Relaxed structures from a DFT study of these cases:
- As in place of one Al atom in the top plane of the Al-terminated RuAl(100) surface
- As in place of one Al atom 2.8 Å below the Al-terminated RuAl(100) surface
- As in place of one Al atom 5.8 Å below the Al-terminated RuAl(100) surface

They can include metastable forms, forms that only their symmetry keeps from distorting, and reference structures, such as a clean host or a free molecule. Many lattices were held, and may come from another functional. Learned potentials proposed many of the starting structures, and made any amorphous part.

A slab (39 Al, 1 As and 32 Ru atoms), relaxed in rev-vdW-DF2 with the first 24 atoms held:
72
Lattice="8.4615 0 0 0 8.4615 0 0 0 25.5" pbc="T T F"
Al 0 0 5.5
Al 4.231 0 5.5
Al 2.115 2.115 5.5
Al 6.346 2.115 5.5
Al 0 4.231 5.5
Al 4.231 4.231 5.5
Al 2.115 6.346 5.5
Al 6.346 6.346 5.5
Ru 2.115 0 6.996
Ru 6.346 0 6.996
Ru 0 2.115 6.996
Ru 4.231 2.115 6.996
Ru 2.115 4.231 6.996
Ru 6.346 4.231 6.996
Ru 0 6.346 6.996
Ru 4.231 6.346 6.996
Al 0 0 8.492
Al 4.231 0 8.492
Al 2.115 2.115 8.492
Al 6.346 2.115 8.492
Al 0 4.231 8.492
Al 4.231 4.231 8.492
Al 2.115 6.346 8.492
Al 6.346 6.346 8.492
Ru 2.116 0 9.987
Ru 6.346 0 9.987
Ru 0 2.115 9.985
Ru 4.231 2.115 9.987
Ru 2.116 4.231 9.985
Ru 6.346 4.231 9.985
Ru 0 6.346 9.985
Ru 4.231 6.347 9.987
Al 0 0 11.474
Al 4.231 0 11.478
Al 2.115 2.116 11.475
Al 6.347 2.116 11.475
Al 0 4.231 11.472
Al 4.231 4.231 11.474
Al 2.115 6.346 11.475
Al 6.347 6.346 11.475
Ru 2.114 0.001 12.972
Ru 6.347 0.001 12.972
Ru 0 2.114 12.966
Ru 4.231 2.117 12.972
Ru 2.117 4.231 12.966
Ru 6.345 4.231 12.966
Ru 0 6.348 12.966
Ru 4.231 6.346 12.972
Al 0 4.231 14.433
Al 0 0.001 14.456
Al 4.231 0.001 14.454
Al 2.128 2.103 14.453
Al 6.334 2.103 14.453
Al 4.231 4.231 14.456
Al 2.128 6.36 14.453
Al 6.333 6.36 14.453
Ru 0 2.108 15.982
Ru 2.124 4.232 15.982
Ru 6.338 4.232 15.982
Ru 0 6.356 15.982
Ru 2.161 0 16.067
Ru 6.3 0.001 16.067
Ru 4.231 2.07 16.067
Ru 4.231 6.393 16.067
Al 0 4.232 17.226
Al 0 0.001 17.258
Al 2.084 2.148 17.267
Al 6.378 2.148 17.267
Al 4.231 4.231 17.258
Al 2.084 6.315 17.267
Al 6.378 6.316 17.267
As 4.231 0.001 17.593

A slab (39 Al, 1 As and 32 Ru atoms), relaxed in rev-vdW-DF2 with the first 24 atoms held:
72
Lattice="8.4615 0 0 0 8.4615 0 0 0 25.5" pbc="T T F"
Al 0 0 5.5
Al 4.231 0 5.5
Al 2.115 2.115 5.5
Al 6.346 2.115 5.5
Al 0 4.231 5.5
Al 4.231 4.231 5.5
Al 2.115 6.346 5.5
Al 6.346 6.346 5.5
Ru 2.115 0 6.996
Ru 6.346 0 6.996
Ru 0 2.115 6.996
Ru 4.231 2.115 6.996
Ru 2.115 4.231 6.996
Ru 6.346 4.231 6.996
Ru 0 6.346 6.996
Ru 4.231 6.346 6.996
Al 0 0 8.492
Al 4.231 0 8.492
Al 2.115 2.115 8.492
Al 6.346 2.115 8.492
Al 0 4.231 8.492
Al 4.231 4.231 8.492
Al 2.115 6.346 8.492
Al 6.346 6.346 8.492
Ru 2.108 0 9.986
Ru 6.354 0 9.986
Ru 0 2.116 9.99
Ru 4.231 2.123 9.986
Ru 2.115 4.231 9.99
Ru 6.346 4.231 9.99
Ru 0 6.346 9.99
Ru 4.231 6.338 9.986
Al 4.231 0 11.411
Al 0 0 11.484
Al 2.122 2.109 11.481
Al 6.34 2.109 11.48
Al 0 4.231 11.479
Al 4.231 4.231 11.484
Al 2.122 6.353 11.481
Al 6.34 6.353 11.481
Ru 2.151 0 13.002
Ru 6.311 0 13.002
Ru 0 2.107 12.964
Ru 4.231 2.08 13.002
Ru 2.123 4.231 12.964
Ru 6.338 4.231 12.964
Ru 0 6.354 12.964
Ru 4.231 6.381 13.002
Al 0 -0.001 14.448
As 4.231 0 14.442
Al 2.064 2.167 14.45
Al 6.398 2.167 14.45
Al 0 4.23 14.45
Al 4.231 4.23 14.448
Al 2.064 6.294 14.45
Al 6.397 6.295 14.45
Ru 2.152 0 15.983
Ru 6.309 0 15.984
Ru 0 2.109 16.044
Ru 4.231 2.078 15.984
Ru 2.121 4.231 16.045
Ru 6.341 4.231 16.045
Ru 0 6.352 16.045
Ru 4.231 6.383 15.983
Al 0 0 17.26
Al 2.129 2.101 17.274
Al 6.333 2.101 17.274
Al 0 4.23 17.288
Al 4.231 4.231 17.259
Al 2.129 6.359 17.274
Al 6.333 6.359 17.274
Al 4.231 0 17.362

A slab (39 Al, 1 As and 32 Ru atoms), relaxed in rev-vdW-DF2 with the first 24 atoms held:
72
Lattice="8.4615 0 0 0 8.4615 0 0 0 25.5" pbc="T T F"
Al 0 0 5.5
Al 4.231 0 5.5
Al 2.115 2.115 5.5
Al 6.346 2.115 5.5
Al 0 4.231 5.5
Al 4.231 4.231 5.5
Al 2.115 6.346 5.5
Al 6.346 6.346 5.5
Ru 2.115 0 6.996
Ru 6.346 0 6.996
Ru 0 2.115 6.996
Ru 4.231 2.115 6.996
Ru 2.115 4.231 6.996
Ru 6.346 4.231 6.996
Ru 0 6.346 6.996
Ru 4.231 6.346 6.996
Al 0 0 8.492
Al 4.231 0 8.492
Al 2.115 2.115 8.492
Al 6.346 2.115 8.492
Al 0 4.231 8.492
Al 4.231 4.231 8.492
Al 2.115 6.346 8.492
Al 6.346 6.346 8.492
Ru 2.085 0 10.022
Ru 6.377 0 10.022
Ru 0 2.084 10.022
Ru 4.231 2.105 9.977
Ru 2.105 4.231 9.977
Ru 6.356 4.231 9.977
Ru 0 6.377 10.022
Ru 4.231 6.356 9.977
As 0 0 11.484
Al 4.231 0 11.485
Al 2.167 2.167 11.483
Al 6.295 2.167 11.483
Al 0 4.231 11.485
Al 4.231 4.231 11.482
Al 2.167 6.295 11.483
Al 6.295 6.295 11.483
Ru 2.079 0 12.95
Ru 6.382 0 12.95
Ru 0 2.079 12.95
Ru 4.231 2.106 12.992
Ru 2.105 4.231 12.993
Ru 6.356 4.231 12.993
Ru 0 6.383 12.95
Ru 4.231 6.356 12.992
Al 0 0 14.519
Al 4.23 0 14.46
Al 2.111 2.111 14.462
Al 6.35 2.111 14.461
Al 0 4.232 14.461
Al 4.231 4.231 14.463
Al 2.111 6.351 14.462
Al 6.351 6.351 14.462
Ru 2.116 0.001 16.022
Ru 6.345 0 16.022
Ru 0 2.117 16.022
Ru 4.231 2.113 16.024
Ru 2.114 4.231 16.025
Ru 6.348 4.231 16.024
Ru 0 6.345 16.023
Ru 4.231 6.348 16.024
Al 0 0 17.29
Al 4.231 0 17.284
Al 2.116 2.116 17.281
Al 6.346 2.116 17.281
Al 0 4.23 17.284
Al 4.231 4.23 17.279
Al 2.117 6.345 17.281
Al 6.346 6.345 17.281
